Relaxed structures: BaCu4Se3

In BaCu4Se3, one Se atom in 12 (6-fold site) was replaced by Cl, As or Bi. All runs used one cell of 32 atoms, in which the atoms and the lattice relaxed.

Cl substituting for Se (6-fold site) in BaCu4Se3 (Cmcm), 1 in 12, relaxed in r2SCAN:
32
Lattice="-2.1126 7.4779 0 8.4014 -0.0138 0 -4.2007 0.0069 -10.559" pbc="T T T"
Cu -1.98 1.341 -10.497
Se -2.037 5.145 -9.977
Se 2.247 5.351 -10.011
Cu 0.395 0.051 -9.847
Cu 1.081 7.249 -9.21
Se 1.767 1.024 -7.927
Cl -2.033 1.387 -7.927
Ba 4.218 3.544 -7.927
Ba 0.047 3.797 -7.927
Cu 1.081 7.249 -6.643
Cu 0.395 0.051 -6.006
Se -2.037 5.145 -5.876
Se 2.247 5.351 -5.842
Cu -1.98 1.341 -5.357
Cu 4.477 6.272 -5.149
Cu 0.042 5.862 -4.921
Se 0.147 2.272 -4.754
Se 4.24 2.268 -4.756
Cu 2.214 0.92 -4.505
Cu 2.362 7.392 -4.452
Cu -0.383 0.272 -3.529
Ba -2.081 3.876 -2.708
Se 3.982 6.62 -2.651
Ba 2.12 3.869 -2.586
Se -0.219 6.627 -2.644
Cu 3.818 0.265 -1.765
Cu 6.415 0.913 -0.79
Cu -1.838 7.399 -0.843
Se 0.039 2.275 -0.539
Se 4.347 2.266 -0.541
Cu 4.243 5.855 -0.374
Cu 0.276 6.278 -0.146

Cl substituting for Se (6-fold site) in BaCu4Se3 (Cmcm), 1 in 12, relaxed in PBEsol:
32
Lattice="-2.1052 7.3161 0 8.2932 -0.0358 0 -4.1466 0.0179 -10.4198" pbc="T T T"
Cu -1.973 1.337 -10.326
Se -2.034 4.981 -9.85
Se 2.22 5.202 -9.874
Cu 0.377 0.033 -9.67
Cu 1.076 7.113 -9.101
Se 1.721 1.008 -7.822
Cl -2.01 1.302 -7.822
Ba 4.16 3.432 -7.822
Ba 0.041 3.739 -7.822
Cu 1.076 7.113 -6.543
Cu 0.377 0.033 -5.975
Se -2.034 4.981 -5.794
Se 2.22 5.202 -5.771
Cu -1.973 1.337 -5.319
Cu 4.4 6.1 -5.067
Cu 0.035 5.67 -4.851
Se 4.161 2.235 -4.714
Se 0.125 2.292 -4.724
Cu 2.142 0.914 -4.448
Cu 2.287 7.212 -4.323
Cu -0.309 0.274 -3.499
Ba -2.067 3.798 -2.67
Ba 2.08 3.78 -2.555
Se -0.213 6.499 -2.612
Se 3.934 6.481 -2.613
Cu 3.838 0.256 -1.726
Cu -1.859 7.23 -0.902
Cu 6.289 0.896 -0.776
Se 0.015 2.253 -0.51
Se 4.271 2.274 -0.5
Cu 4.182 5.652 -0.374
Cu 0.253 6.118 -0.157

As substituting for Se (6-fold site) in BaCu4Se3 (Cmcm), 1 in 12, relaxed in r2SCAN:
32
Lattice="-2.0373 7.5851 0 8.1531 0.001 0 -4.0766 -0.0005 -10.3201" pbc="T T T"
Cu -4.072 6.432 -10.291
Cu 2.039 1.262 -10.145
Cu -2.038 1.391 -10.068
Se -2.029 5.264 -9.811
Se 2.03 5.273 -9.822
Cu -2.125 7.574 -9.006
Cu 2.131 7.575 -9.003
Se 2.038 0.764 -7.74
As -2.038 0.879 -7.74
Ba 0.006 3.649 -7.74
Ba 4.073 3.651 -7.74
Cu -2.125 7.574 -6.474
Cu 2.131 7.575 -6.477
Se -2.029 5.264 -5.67
Se 2.03 5.273 -5.658
Cu -2.038 1.391 -5.412
Cu 2.039 1.262 -5.335
Cu 4.081 6.433 -5.189
Cu -0.005 6.315 -5.011
Se 0.013 2.279 -4.597
Se 4.064 2.281 -4.598
Cu -2.007 7.556 -3.889
Cu 2.006 7.552 -3.898
Ba -2.038 3.926 -2.591
Ba 2.038 3.927 -2.569
Se 4.077 6.701 -2.625
Se 0.001 6.7 -2.535
Cu -2.071 7.552 -1.262
Cu 2.069 7.556 -1.271
Se -0.012 2.281 -0.562
Se 4.09 2.28 -0.563
Cu 4.071 6.316 -0.149

As substituting for Se (6-fold site) in BaCu4Se3 (Cmcm), 1 in 12, relaxed in PBEsol:
32
Lattice="-2.0167 7.4407 0 8.0717 0.0013 0 -4.0358 -0.0006 -10.1871" pbc="T T T"
Cu -4.031 6.289 -10.149
Cu 2.02 1.252 -10.038
Cu -2.019 1.37 -9.961
Se -2.012 5.118 -9.685
Se 2.013 5.125 -9.706
Cu -2.075 7.427 -8.898
Cu 2.082 7.422 -8.895
Se 2.02 0.747 -7.64
As -2.017 0.836 -7.64
Ba 0.007 3.555 -7.64
Ba 4.031 3.559 -7.64
Cu -2.075 7.427 -6.382
Cu 2.082 7.422 -6.385
Se -2.012 5.118 -5.596
Se 2.013 5.125 -5.574
Cu -2.019 1.37 -5.32
Cu 2.02 1.252 -5.242
Cu 4.041 6.29 -5.131
Cu -0.005 6.186 -4.974
Se 0.013 2.284 -4.544
Se 4.024 2.287 -4.543
Cu -1.994 7.423 -3.834
Cu 1.994 7.421 -3.842
Ba -2.018 3.872 -2.562
Se 4.036 6.585 -2.589
Ba 2.018 3.872 -2.531
Se 0 6.584 -2.504
Cu -2.042 7.42 -1.252
Cu 2.042 7.424 -1.259
Se -0.012 2.287 -0.55
Se 4.049 2.285 -0.549
Cu 4.03 6.187 -0.119

Bi substituting for Se (6-fold site) in BaCu4Se3 (Cmcm), 1 in 12, relaxed in r2SCAN:
32
Lattice="-2.0515 7.7589 0 8.1793 -0.0073 0 -4.0896 0.0037 -10.2826" pbc="T T T"
Se -2.048 5.357 -9.794
Se 2.046 5.38 -9.822
Cu -4.081 6.691 -9.783
Cu -1.837 7.647 -9.004
Cu 1.852 7.666 -9.005
Bi -2.02 0.875 -7.712
Se 2.048 0.915 -7.712
Ba 4.053 3.758 -7.712
Ba 0.022 3.889 -7.712
Cu -1.837 7.647 -6.42
Cu 1.852 7.666 -6.419
Se -2.048 5.357 -5.63
Se 2.046 5.38 -5.602
Cu 4.099 6.684 -5.641
Cu 2.04 1.2 -5.097
Cu -2.058 1.322 -5.021
Cu -0.011 6.437 -4.924
Se 0.027 2.357 -4.586
Se 4.047 2.356 -4.578
Cu -0.046 0.013 -3.872
Cu 4.117 0.004 -3.864
Ba -2.053 4.045 -2.592
Se 4.08 6.855 -2.649
Ba 2.037 4.041 -2.549
Se -0.01 6.858 -2.492
Cu 0.028 0.008 -1.277
Cu 4.044 0.009 -1.27
Se -0.043 2.36 -0.563
Se 4.117 2.353 -0.556
Cu 4.079 6.433 -0.217
Cu 2.031 1.319 -0.12
Cu 6.129 1.196 -0.044

Bi substituting for Se (6-fold site) in BaCu4Se3 (Cmcm), 1 in 12, relaxed in PBEsol:
32
Lattice="-2.033 7.5993 0 8.1067 -0.0069 0 -4.0534 0.0034 -10.151" pbc="T T T"
Cu -4.038 6.526 -9.758
Se -2.029 5.201 -9.671
Se 2.034 5.23 -9.711
Cu -1.826 7.485 -8.891
Cu 1.845 7.504 -8.894
Bi -2.001 0.862 -7.613
Se 2.033 0.902 -7.613
Ba 4.017 3.694 -7.613
Ba 0.031 3.799 -7.613
Cu -1.826 7.485 -6.336
Cu 1.845 7.504 -6.333
Se -2.029 5.201 -5.555
Se 2.034 5.23 -5.515
Cu 4.068 6.519 -5.468
Cu 2.021 1.185 -5.027
Cu -2.046 1.318 -4.94
Cu -0.011 6.275 -4.874
Se 0.027 2.351 -4.541
Se 4.004 2.356 -4.528
Cu -0.038 0.014 -3.821
Cu 4.069 0.007 -3.811
Ba -2.038 3.969 -2.563
Se 4.042 6.723 -2.625
Ba 2.015 3.966 -2.513
Se -0.011 6.727 -2.45
Cu 0.016 0.011 -1.264
Cu 4.015 0.01 -1.255
Se 4.08 2.348 -0.535
Se -0.049 2.36 -0.547
Cu 4.042 6.272 -0.201
Cu 2.008 1.314 -0.136
Cu 6.074 1.182 -0.049
